Relaxed structures: Sn2As2Te5

The amount of P in Sn2As2Te5 was varied, by putting it in place of one As atom in cells of 63, 36 and 18 atoms. In each cell the atoms and the lattice relaxed.

Sn2As2Te5 (P-3m1), relaxed in rVV10 (our DFT code):
{"group": "P-3m1", "cell": {"a": 4.338, "c": 17.274}, "sites": [["As", "2c", 0, 0, 0.3353], ["Sn", "2d", "1/3", "2/3", 0.1152], ["Te", "1a", 0, 0, 0], ["Te", "2d", "1/3", "2/3", 0.4216], ["Te", "2d", "1/3", "2/3", 0.772]]}

Sn2As2Te5 (P-3m1), relaxed in LDA (GPAW):
{"group": "P-3m1", "cell": {"a": 4.18, "c": 16.556}, "sites": [["As", "2c", 0, 0, 0.3359], ["Sn", "2d", "1/3", "2/3", 0.116], ["Te", "1a", 0, 0, 0], ["Te", "2d", "1/3", "2/3", 0.4246], ["Te", "2d", "1/3", "2/3", 0.77]]}

P substituting for As in Sn2As2Te5 (P-3m1), 7.14% P, relaxed in r2SCAN+rVV10 (our DFT code) (doubtful: the k-mesh, or the interpolation on it, may be too coarse):
{"group": "P3", "cell": {"a": 11.217, "c": 16.807}, "sites": [["As", "1a", 0, 0, 0.3359], ["As", "3d", 0.1397, 0.4284, 0.6648], ["As", "3d", 0.1434, 0.428, 0.336], ["As", "3d", 0.4254, 0.2806, 0.6652], ["As", "3d", 0.4279, 0.2853, 0.3358], ["P", "1a", 0, 0, 0.6594], ["Sn", "1b", "1/3", "2/3", 0.8836], ["Sn", "1c", "2/3", "1/3", 0.1164], ["Sn", "3d", 0.0468, 0.8088, 0.8845], ["Sn", "3d", 0.0953, 0.6192, 0.1158], ["Sn", "3d", 0.2394, 0.0485, 0.1156], ["Sn", "3d", 0.4742, 0.0948, 0.8823], ["Te", "1a", 0, 0, 0.9997], ["Te", "1b", "1/3", "2/3", 0.2281], ["Te", "1b", "1/3", "2/3", 0.5765], ["Te", "1c", "2/3", "1/3", 0.4233], ["Te", "1c", "2/3", "1/3", 0.771], ["Te", "3d", 0.0461, 0.8167, 0.5781], ["Te", "3d", 0.0483, 0.81, 0.2283], ["Te", "3d", 0.0949, 0.6207, 0.4245], ["Te", "3d", 0.0953, 0.6191, 0.7717], ["Te", "3d", 0.1425, 0.4285, 0.9999], ["Te", "3d", 0.2364, 0.0473, 0.7715], ["Te", "3d", 0.2383, 0.0475, 0.4237], ["Te", "3d", 0.4288, 0.2861, 0.9998], ["Te", "3d", 0.4761, 0.0951, 0.2278], ["Te", "3d", 0.4772, 0.0951, 0.5767]]}

P substituting for As in Sn2As2Te5 (P-3m1), 7.14% P, relaxed in rVV10 (our DFT code) (doubtful: the k-mesh, or the interpolation on it, may be too coarse):
{"group": "P3", "cell": {"a": 11.485, "c": 17.064}, "sites": [["As", "1a", 0, 0, 0.338], ["As", "3d", 0.1399, 0.4285, 0.6625], ["As", "3d", 0.1434, 0.4279, 0.3381], ["As", "3d", 0.4258, 0.2808, 0.6628], ["As", "3d", 0.428, 0.2855, 0.338], ["P", "1a", 0, 0, 0.6559], ["Sn", "1b", "1/3", "2/3", 0.883], ["Sn", "1c", "2/3", "1/3", 0.1167], ["Sn", "3d", 0.0467, 0.8088, 0.8841], ["Sn", "3d", 0.0952, 0.6192, 0.1163], ["Sn", "3d", 0.2396, 0.0485, 0.1159], ["Sn", "3d", 0.4738, 0.0947, 0.8818], ["Te", "1a", 0, 0, 0.9999], ["Te", "1b", "1/3", "2/3", 0.2297], ["Te", "1b", "1/3", "2/3", 0.5744], ["Te", "1c", "2/3", "1/3", 0.4255], ["Te", "1c", "2/3", "1/3", 0.7695], ["Te", "3d", 0.0462, 0.8165, 0.5757], ["Te", "3d", 0.0484, 0.8101, 0.23], ["Te", "3d", 0.0949, 0.6208, 0.4267], ["Te", "3d", 0.0953, 0.6189, 0.7703], ["Te", "3d", 0.1425, 0.4285, 0.0001], ["Te", "3d", 0.2368, 0.0474, 0.7703], ["Te", "3d", 0.2384, 0.0476, 0.4258], ["Te", "3d", 0.4286, 0.286, 0], ["Te", "3d", 0.4762, 0.0951, 0.2294], ["Te", "3d", 0.4773, 0.0951, 0.5746]]}

P substituting for As in Sn2As2Te5 (P-3m1), 12.5% P, relaxed in r2SCAN+rVV10 (our DFT code):
{"group": "P3m1", "cell": {"a": 8.437, "c": 17.282}, "sites": [["As", "1a", 0, 0, 0.6767], ["As", "3d", 0.5009, 0.0019, 0.6696], ["As", "3d", 0.503, 0.0059, 0.3251], ["P", "1a", 0, 0, 0.3392], ["Sn", "1b", "1/3", "2/3", 0.8921], ["Sn", "1c", "2/3", "1/3", 0.1209], ["Sn", "3d", 0.1674, 0.3348, 0.1115], ["Sn", "3d", 0.3327, 0.1663, 0.8852], ["Te", "1a", 0, 0, 0.0002], ["Te", "1b", "1/3", "2/3", 0.2218], ["Te", "1b", "1/3", "2/3", 0.5846], ["Te", "1c", "2/3", "1/3", 0.4114], ["Te", "1c", "2/3", "1/3", 0.7768], ["Te", "3d", 0.1605, 0.321, 0.4118], ["Te", "3d", 0.1667, 0.3335, 0.7778], ["Te", "3d", 0.3317, 0.1658, 0.2237], ["Te", "3d", 0.3336, 0.1668, 0.5872], ["Te", "3d", 0.5005, 0.0011, 0.0003]]}

P substituting for As in Sn2As2Te5 (P-3m1), 12.5% P, relaxed in rVV10 (our DFT code):
{"group": "P3m1", "cell": {"a": 8.652, "c": 17.324}, "sites": [["As", "1a", 0, 0, 0.6718], ["As", "3d", 0.5012, 0.0023, 0.6622], ["As", "3d", 0.5032, 0.0063, 0.3311], ["P", "1a", 0, 0, 0.3484], ["Sn", "1b", "1/3", "2/3", 0.8923], ["Sn", "1c", "2/3", "1/3", 0.1249], ["Sn", "3d", 0.1675, 0.3351, 0.1124], ["Sn", "3d", 0.3323, 0.1661, 0.8825], ["Te", "1a", 0, 0, 0.0002], ["Te", "1b", "1/3", "2/3", 0.2264], ["Te", "1b", "1/3", "2/3", 0.5761], ["Te", "1c", "2/3", "1/3", 0.4191], ["Te", "1c", "2/3", "1/3", 0.772], ["Te", "3d", 0.1613, 0.3225, 0.42], ["Te", "3d", 0.1665, 0.3331, 0.7729], ["Te", "3d", 0.3321, 0.1661, 0.2288], ["Te", "3d", 0.3335, 0.1668, 0.5794], ["Te", "3d", 0.5008, 0.0015, 0.0003]]}

P substituting for As in Sn2As2Te5 (P-3m1), 25% P, relaxed in r2SCAN+rVV10 (our DFT code):
18
Lattice="4.2068 0 0 -2.1034 3.6432 0 0 0 34.5037" pbc="T T T"
Te 0 0 0.084
Sn 0 2.429 2.063
Te 2.103 1.214 3.95
P 0 0 5.676
Te 0 2.429 7.029
Te 2.103 1.214 10.036
As 0 0 11.507
Te 0 2.429 13.338
Sn 2.103 1.214 15.237
Te 0 0 17.201
Sn 0 2.429 19.168
Te 2.103 1.214 21.063
As 0 0 22.897
Te 0 2.429 24.366
Te 2.103 1.214 27.419
As 0 0 28.897
Te 0 2.429 30.724
Sn 2.103 1.214 32.63

P substituting for As in Sn2As2Te5 (P-3m1), 25% P, relaxed in rVV10 (our DFT code):
18
Lattice="4.3166 0 0 -2.1583 3.7383 0 0 0 34.5089" pbc="T T T"
Te 0 0 0.078
Sn 0 2.492 2.102
Te 2.158 1.246 4.036
P 0 0 5.809
Te 0 2.492 7.175
Te 2.158 1.246 9.889
As 0 0 11.391
Te 0 2.492 13.244
Sn 2.158 1.246 15.208
Te 0 0 17.193
Sn 0 2.492 19.205
Te 2.158 1.246 21.143
As 0 0 23.021
Te 0 2.492 24.512
Te 2.158 1.246 27.284
As 0 0 28.79
Te 0 2.492 30.639
Sn 2.158 1.246 32.608

P substituting for As in Sn2As2Te5 (P-3m1), 25% P, relaxed in LDA (GPAW):
18
Lattice="4.1601 0 0 -2.0801 3.6028 0 0 0 33.0656" pbc="T T T"
Te 0 0 0.086
Sn 0 2.402 2.028
Te 2.08 1.201 3.915
P 0 0 5.556
Te 0 2.402 6.903
Te 2.08 1.201 9.427
As 0 0 10.903
Te 0 2.402 12.664
Sn 2.08 1.201 14.557
Te 0 0 16.481
Sn 0 2.402 18.412
Te 2.08 1.201 20.298
As 0 0 22.064
Te 0 2.402 23.535
Te 2.08 1.201 26.094
As 0 0 27.575
Te 0 2.402 29.331
Sn 2.08 1.201 31.231
